Relaxed surfaces of YRh2 (Fd-3m)

Miller indices refer to the conventional cell with roughly a = 7.5 Å. A slab's termination, or an adsorbate's site, needn't be the most stable one. Unless it was free, the lattice is the bulk crystal's, which may come from another functional.

A (111) slab (32 Rh and 16 Y atoms), relaxed in r2SCAN with the first 26 atoms held:
48
Lattice="5.3026 0 0 0 9.1844 0 0 0 32.6183" pbc="T T F"
Y 3.977 2.296 11.98
Y 1.326 6.888 11.98
Rh 1.326 3.827 12.521
Rh 3.977 8.419 12.521
Y 1.326 0.765 13.062
Y 3.977 5.358 13.062
Rh 3.977 0.765 14.686
Rh 0 3.061 14.686
Rh 2.651 3.061 14.686
Rh 1.326 5.358 14.686
Rh 0 7.654 14.686
Rh 2.651 7.654 14.686
Y 1.326 0.765 16.309
Y 3.977 5.358 16.309
Rh 3.977 2.296 16.85
Rh 1.326 6.888 16.85
Y 1.326 3.827 17.392
Y 3.977 8.419 17.392
Rh 0 1.531 19.015
Rh 2.651 1.531 19.015
Rh 3.977 3.827 19.015
Rh 0 6.123 19.015
Rh 2.651 6.123 19.015
Rh 1.326 8.419 19.015
Y 1.326 3.827 20.639
Y 3.977 8.419 20.639
Y 1.326 3.863 7.907
Rh 1.326 1.062 8.172
Rh 3.977 5.141 8.21
Y 3.977 1.878 8.664
Y 1.326 7.231 8.724
Rh 3.977 6.881 10.3
Rh 1.326 2.289 10.434
Rh 2.667 4.614 10.39
Rh 5.287 4.614 10.39
Rh 0.011 9.176 10.403
Rh 2.64 9.176 10.403
Rh 3.977 5.359 21.148
Rh 1.326 0.781 21.164
Y 3.977 2.292 21.599
Y 1.326 6.891 22.101
Rh 2.656 4.502 23.241
Rh 5.298 4.502 23.241
Rh 3.977 6.901 23.239
Rh 2.684 0.057 23.26
Rh 5.27 0.057 23.26
Rh 1.326 2.289 23.321
Y 3.977 2.278 24.69

A (111) slab (16 Rh and 8 Y atoms), relaxed in r2SCAN with the first 12 atoms held:
24
Lattice="5.3026 0 0 -2.6513 4.5922 0 0 0 32.0771" pbc="T T F"
Rh -1.326 3.827 11.98
Y 3.977 0.765 12.521
Rh 1.326 0.765 14.144
Rh 0 3.061 14.144
Rh 2.651 3.061 14.144
Y 3.977 0.765 15.768
Rh 1.326 2.296 16.309
Y -1.326 3.827 16.85
Rh 0 1.531 18.474
Rh 2.651 1.531 18.474
Rh 1.326 3.827 18.474
Y -1.326 3.827 20.098
Rh 3.977 0.765 7.746
Y 1.326 2.296 8.171
Rh -1.326 2.297 9.839
Rh -2.65 4.592 9.839
Rh -0.001 4.592 9.839
Y 1.326 2.296 11.435
Rh 3.977 0.765 20.66
Y 1.326 2.296 21.076
Rh -1.326 2.311 22.77
Rh -2.639 4.585 22.77
Rh -0.012 4.585 22.77
Y 1.326 2.296 24.179

A (100) slab (32 Rh and 16 Y atoms), relaxed in r2SCAN:
48
Lattice="7.499 0 0 0 7.499 0 0 0 30.2981" pbc="T T F"
Y 2.812 4.687 7.893
Rh 2.116 2.028 8.686
Rh 0.154 3.991 8.686
Rh 5.471 5.383 8.686
Rh 3.508 7.346 8.686
Y 4.974 2.525 9.328
Y 0.65 6.849 9.328
Rh 0.071 1.945 10.429
Rh 5.554 7.428 10.429
Rh 1.906 3.781 10.606
Rh 3.718 5.593 10.606
Y 2.812 0.937 11.336
Y 6.562 4.687 11.336
Rh 5.619 1.88 12.257
Rh 0.005 7.494 12.257
Rh 3.786 3.713 12.37
Rh 1.838 5.661 12.37
Y 0.929 2.804 13.265
Y 4.695 6.57 13.265
Rh 1.82 0.052 14.219
Rh 3.804 1.823 14.219
Rh 5.676 3.695 14.219
Rh 7.447 5.679 14.219
Y 2.812 4.687 15.125
Y 6.562 0.937 15.173
Rh 1.926 1.929 16.079
Rh 0.054 3.801 16.079
Rh 5.57 5.573 16.079
Rh 3.698 7.445 16.079
Y 4.678 2.821 17.033
Y 0.946 6.553 17.033
Rh 0.036 1.911 17.928
Rh 5.588 7.463 17.928
Rh 1.869 3.744 18.041
Rh 3.755 5.63 18.041
Y 2.812 0.937 18.962
Y 6.562 4.687 18.962
Rh 7.467 0.032 19.692
Rh 5.656 1.843 19.692
Rh 3.82 3.679 19.869
Rh 1.804 5.695 19.869
Y 1.224 3.099 20.97
Y 4.4 6.275 20.97
Rh 1.721 0.241 21.612
Rh 3.903 1.633 21.612
Rh 5.866 3.596 21.612
Rh 7.258 5.778 21.612
Y 6.562 0.937 22.405

A (311) slab (40 Rh and 20 Y atoms), relaxed in r2SCAN:
60
Lattice="5.3026 0 0 0 17.5868 0 0 0 26.6052" pbc="T T F"
Rh 3.977 2.006 7.938
Y 1.326 6.143 8.528
Y 3.977 14.972 8.466
Rh 3.977 4.352 8.83
Rh 1.326 12.974 8.847
Y 1.326 2.628 8.904
Rh 0.047 8.864 8.941
Rh 2.604 8.864 8.941
Rh 2.674 17.535 8.88
Rh 5.28 17.535 8.88
Y 3.977 11.488 9.009
Rh 1.326 15.467 9.788
Rh 3.977 6.841 9.854
Y 3.977 2.017 10.746
Y 1.326 10.79 10.82
Rh 1.326 0.342 11.036
Rh 0.009 4.837 11.003
Rh 2.642 4.837 11.003
Rh 2.656 13.587 11.041
Rh 5.297 13.587 11.041
Rh 3.977 9.181 11.12
Y 3.977 16.415 11.33
Y 1.326 7.634 11.382
Rh 1.326 2.793 12.072
Rh 3.977 11.587 12.18
Y 3.977 6.781 13.023
Y 1.326 15.572 12.975
Rh 0.003 0.803 13.266
Rh 2.648 0.803 13.266
Rh 1.326 5.196 13.303
Rh 0.003 9.59 13.339
Rh 2.648 9.59 13.339
Rh 3.977 13.99 13.303
Y 3.977 3.611 13.582
Y 1.326 12.407 13.63
Rh 3.977 16.392 14.426
Rh 1.326 7.599 14.533
Y 1.326 2.758 15.223
Y 3.977 11.564 15.275
Rh 3.977 1.211 15.485
Rh 0.009 5.555 15.602
Rh 2.642 5.555 15.602
Rh 1.326 10.05 15.57
Rh 2.656 14.392 15.564
Rh 5.297 14.392 15.564
Y 1.326 17.189 15.786
Y 3.977 8.375 15.859
Rh 3.977 3.551 16.751
Rh 1.326 12.512 16.817
Y 3.977 16.491 17.596
Rh 0.047 1.528 17.665
Rh 2.604 1.528 17.665
Y 1.326 7.765 17.702
Rh 2.674 10.444 17.726
Rh 5.28 10.444 17.726
Rh 3.977 6.04 17.775
Rh 1.326 15.005 17.759
Y 1.326 4.249 18.077
Y 3.977 13.007 18.139
Rh 3.977 8.386 18.667

A (331) slab (48 Rh and 24 Y atoms), relaxed in r2SCAN:
72
Lattice="5.3026 0 0 0 23.1136 0 0 0 25.6224" pbc="T T F"
Rh 3.977 6.277 7.975
Y 1.326 0.002 8.078
Y 3.977 11.285 8.151
Rh 1.326 2.984 8.56
Rh 3.977 14.497 8.579
Rh 0.008 20.228 8.68
Rh 2.643 20.228 8.68
Rh 2.661 8.53 8.757
Rh 5.293 8.53 8.757
Y 1.326 5.863 9.011
Y 3.977 17.369 9.061
Y 3.977 3.795 9.344
Y 1.326 15.129 9.331
Rh 3.977 22.287 9.389
Rh 1.326 10.599 9.461
Rh 1.326 18.461 10.032
Rh 0.012 1.276 10.245
Rh 2.639 1.276 10.245
Rh 2.665 12.708 10.293
Rh 5.288 12.708 10.293
Rh 3.977 7.029 10.44
Y 1.326 21.609 10.893
Rh 1.326 3.389 11.132
Y 3.977 9.954 11.053
Rh 3.977 14.849 11.108
Y 3.977 19.771 11.225
Y 1.326 8.165 11.4
Rh 0.001 16.995 11.802
Rh 2.651 16.995 11.802
Rh 3.977 22.87 11.922
Rh 0.008 5.478 12.01
Rh 2.643 5.478 12.01
Rh 1.326 11.209 11.994
Y 1.326 14.299 12.543
Y 3.977 2.76 12.561
Rh 1.326 19.148 12.614
Rh 3.977 7.615 13.008
Y 1.326 0.89 13.062
Y 3.977 12.464 13.08
Rh 3.977 15.554 13.629
Rh 2.66 21.285 13.612
Rh 5.294 21.285 13.612
Rh 1.326 3.893 13.7
Rh 2.652 9.768 13.821
Rh 5.302 9.768 13.821
Y 3.977 18.598 14.222
Y 1.326 6.992 14.397
Rh 3.977 0.26 14.49
Rh 1.326 11.914 14.515
Y 1.326 16.81 14.569
Y 3.977 5.154 14.729
Rh 1.326 19.734 15.183
Rh 0.014 14.055 15.33
Rh 2.637 14.055 15.33
Rh 2.663 2.373 15.377
Rh 5.291 2.373 15.377
Rh 3.977 8.302 15.59
Rh 1.326 4.476 16.233
Rh 3.977 16.164 16.161
Y 3.977 11.634 16.291
Y 1.326 22.968 16.278
Y 1.326 9.395 16.561
Y 3.977 20.9 16.611
Rh 2.659 6.535 16.942
Rh 5.294 6.535 16.942
Rh 0.01 18.233 16.865
Rh 2.641 18.233 16.865
Rh 1.326 12.266 17.044
Rh 3.977 0.665 17.063
Y 3.977 3.648 17.544
Y 1.326 15.478 17.471
Rh 1.326 20.486 17.647

A (110) slab (20 Rh and 10 Y atoms), relaxed in r2SCAN:
30
Lattice="5.3026 0 0 0 7.499 0 0 0 28.5566" pbc="T T F"
Rh 1.326 2.112 7.862
Y 3.977 2.586 8.822
Y 1.326 4.725 8.988
Rh 0.004 0.012 9.15
Rh 2.648 0.012 9.15
Rh 3.977 5.562 10.225
Rh 1.326 1.868 10.407
Y 3.977 0.941 11.636
Rh 2.658 3.744 11.609
Rh 5.296 3.744 11.609
Y 1.326 6.551 11.628
Rh 3.977 5.629 12.925
Rh 1.326 1.871 12.972
Rh 0.001 0 14.278
Rh 2.651 0 14.278
Y 3.977 2.832 14.278
Y 1.326 4.687 14.278
Rh 1.326 1.871 15.585
Rh 3.977 5.629 15.631
Y 3.977 0.941 16.921
Rh 2.658 3.744 16.947
Rh 5.296 3.744 16.947
Y 1.326 6.551 16.929
Rh 1.326 1.868 18.15
Rh 3.977 5.562 18.331
Rh 0.004 0.012 19.407
Rh 2.648 0.012 19.407
Y 1.326 4.725 19.569
Y 3.977 2.586 19.735
Rh 1.326 2.112 20.694

A (211) slab (56 Rh and 28 Y atoms), relaxed in r2SCAN:
84
Lattice="5.3026 0 0 0 25.9775 0 0 0 26.0152" pbc="T T F"
Rh 2.683 0.136 7.883
Rh 5.271 0.136 7.883
Y 1.326 2.575 8.351
Rh 3.977 4.124 8.437
Y 1.326 6.108 8.407
Y 1.326 15.791 8.529
Rh 3.977 17.141 8.487
Y 1.326 19.271 8.517
Rh 1.326 23.865 8.624
Rh 1.326 10.799 8.654
Rh 0.026 8.578 9.221
Rh 2.626 8.578 9.221
Rh 0.012 21.688 9.399
Rh 2.64 21.688 9.399
Y 3.977 11.192 9.641
Y 3.977 24.287 9.672
Rh 3.977 6.395 9.81
Rh 1.326 13.066 9.776
Rh 3.977 19.478 9.937
Y 3.977 1.576 10.018
Y 3.977 14.615 10.029
Rh 1.326 0.012 10.092
Rh 0.003 4.319 10.708
Rh 2.648 4.319 10.708
Rh 0.002 17.378 10.731
Rh 2.649 17.378 10.731
Rh 3.977 8.592 11.41
Y 1.326 10.282 11.404
Rh 1.326 15.185 11.44
Rh 1.326 2.171 11.511
Y 1.326 7.049 11.469
Y 1.326 23.354 11.52
Y 1.326 20.115 11.602
Rh 3.977 21.617 11.641
Rh 0.012 12.962 12.095
Rh 2.64 12.962 12.095
Rh 2.67 0.004 12.317
Rh 5.284 0.004 12.317
Rh 3.977 10.808 12.877
Rh 1.326 4.33 13.008
Y 3.977 5.944 12.955
Y 3.977 15.704 13.028
Rh 1.326 17.318 13.008
Y 3.977 18.933 12.987
Y 3.977 2.716 13.06
Rh 3.977 23.829 13.139
Rh 2.67 8.655 13.698
Rh 5.284 8.655 13.698
Rh 0.012 21.675 13.92
Rh 2.64 21.675 13.92
Rh 3.977 13.02 14.374
Y 1.326 14.521 14.413
Y 1.326 1.61 14.546
Rh 1.326 6.488 14.504
Y 1.326 11.282 14.495
Rh 3.977 0.067 14.605
Rh 1.326 19.451 14.575
Y 1.326 24.355 14.612
Rh 0.003 4.34 15.307
Rh 2.648 4.34 15.307
Rh 0.002 17.259 15.284
Rh 2.649 17.259 15.284
Rh 1.326 8.647 15.923
Y 3.977 7.084 15.997
Y 3.977 20.021 15.986
Rh 3.977 15.159 16.078
Rh 3.977 2.264 16.205
Rh 1.326 21.571 16.239
Y 3.977 10.349 16.343
Y 3.977 23.445 16.374
Rh 0.012 12.948 16.616
Rh 2.64 12.948 16.616
Rh 0.026 0.081 16.794
Rh 2.626 0.081 16.794
Rh 1.326 10.771 17.391
Rh 1.326 23.837 17.361
Y 1.326 15.366 17.498
Rh 3.977 17.495 17.528
Y 1.326 18.845 17.486
Y 1.326 2.551 17.608
Rh 3.977 4.535 17.578
Y 1.326 6.084 17.664
Rh 2.683 8.523 18.132
Rh 5.271 8.523 18.132

A (210) slab (28 Rh and 14 Y atoms), relaxed in r2SCAN with the first 15 atoms held:
42
Lattice="7.499 0 0 -3.7495 8.3842 0 0 0 26.6187" pbc="T T F"
Rh 3.75 3.354 11.423
Rh -1.875 7.546 11.423
Y 0.937 2.096 11.842
Rh 3.75 0.838 12.261
Rh 1.875 5.031 12.261
Y 2.812 7.965 12.681
Rh 5.624 2.515 13.1
Rh 0 6.707 13.1
Y 4.687 5.45 13.519
Rh 1.875 0 13.938
Rh 0 4.192 13.938
Y 2.812 2.934 14.357
Rh 0 1.677 14.777
Rh 1.875 5.869 14.777
Y 4.687 0.419 15.196
Y 2.989 6.643 7.842
Rh 5.353 0.77 8.253
Rh 0.045 5.152 8.315
Y 4.766 3.669 8.578
Rh -1.897 6.589 8.939
Rh -0.072 2.608 9.027
Y 2.515 1.123 9.056
Rh 1.955 4.156 9.681
Rh 7.471 0.056 9.784
Y 0.88 7.181 10.206
Rh 3.747 5.855 10.599
Rh 5.611 1.702 10.655
Y -0.901 4.619 11.046
Rh 5.643 3.309 15.588
Rh 3.766 7.558 15.617
Y -0.876 6.204 16.023
Rh 1.831 0.829 16.373
Rh 3.798 5.043 16.425
Y 1.223 3.83 17.24
Rh 3.791 2.48 17.292
Rh 1.875 6.809 17.266
Y 6.448 1.348 17.819
Rh -0.086 8.357 17.942
Rh -1.787 4.218 17.983
Y -2.862 7.026 18.494
Rh -0.102 5.919 18.736
Rh 1.587 1.409 18.846

A (210) slab (56 Rh and 28 Y atoms), relaxed in r2SCAN:
84
Lattice="9.1844 0 0 3.0615 13.6913 0 0 0 27.0379" pbc="T T F"
Rh 1.72 7.258 7.81
Rh 9.102 0.056 7.924
Y 7.154 2.3 8.178
Y 3.919 9.1 8.191
Rh 0.84 2.297 8.621
Rh 6.872 9.015 8.645
Rh 3.916 5.99 8.686
Rh 9.967 12.712 8.741
Y 3.686 2.84 8.936
Y 9.837 9.605 8.88
Y 8.431 6.529 9.245
Rh 6.003 4.706 9.285
Rh 1.647 4.831 9.352
Rh 2.978 11.581 9.405
Rh 7.71 11.571 9.412
Y 5.395 13.348 9.439
Rh 5.285 0.404 10.067
Rh 8.472 3.778 10.151
Rh 5.378 10.557 10.214
Rh 2.306 7.25 10.288
Y 8.525 0.666 10.614
Y 5.457 7.52 10.606
Rh 6.13 2.727 10.969
Rh 1.565 2.758 11.038
Rh 3.053 9.577 11.077
Rh 7.692 9.585 11.058
Y 9.949 11.636 11.444
Y 3.806 4.864 11.458
Rh 6.878 5.159 11.746
Rh 3.82 1.719 11.807
Rh 9.939 8.566 11.879
Rh 3.882 11.973 11.874
Y 9.914 5.547 12.177
Y 6.884 12.346 12.228
Rh 6.118 0.664 12.612
Rh 1.56 0.686 12.652
Rh 7.662 7.526 12.653
Rh 3.061 7.56 12.775
Y 8.435 2.766 13.071
Y 5.36 9.6 13.132
Rh 2.329 3.09 13.503
Rh 5.358 6.503 13.519
Rh 8.386 9.916 13.535
Rh 11.481 13.349 13.519
Y 5.355 3.407 13.905
Y 11.464 10.241 13.967
Rh 7.654 5.447 14.262
Rh 3.054 5.481 14.385
Rh 4.597 12.343 14.426
Rh 9.155 12.321 14.385
Y 3.831 0.661 14.81
Y 9.986 7.46 14.861
Rh 6.833 1.034 15.163
Rh 9.961 4.441 15.158
Rh 6.895 11.287 15.231
Rh 3.837 7.847 15.292
Y 0.766 1.37 15.594
Y 6.909 8.143 15.58
Rh 3.023 3.422 15.98
Rh 7.662 3.43 15.961
Rh 9.15 10.249 16
Rh 4.585 10.28 16.069
Y 5.258 5.487 16.432
Y 11.374 12.341 16.424
Rh 8.409 5.757 16.75
Rh 5.337 2.449 16.824
Rh 2.243 9.229 16.887
Rh 5.43 12.603 16.971
Rh 3.005 1.436 17.626
Rh 7.737 1.426 17.633
Y 8.382 13.35 17.599
Rh 9.068 8.175 17.686
Y 2.284 6.478 17.793
Rh 4.712 8.301 17.753
Y 7.029 10.166 18.102
Y 0.878 3.402 18.157
Rh 0.748 0.294 18.297
Rh 3.843 3.992 18.393
Rh 6.799 7.017 18.352
Rh 9.875 10.71 18.417
Y 6.796 3.907 18.847
Y 3.561 10.707 18.86
Rh 10.798 12.95 19.114
Rh 8.995 5.748 19.228
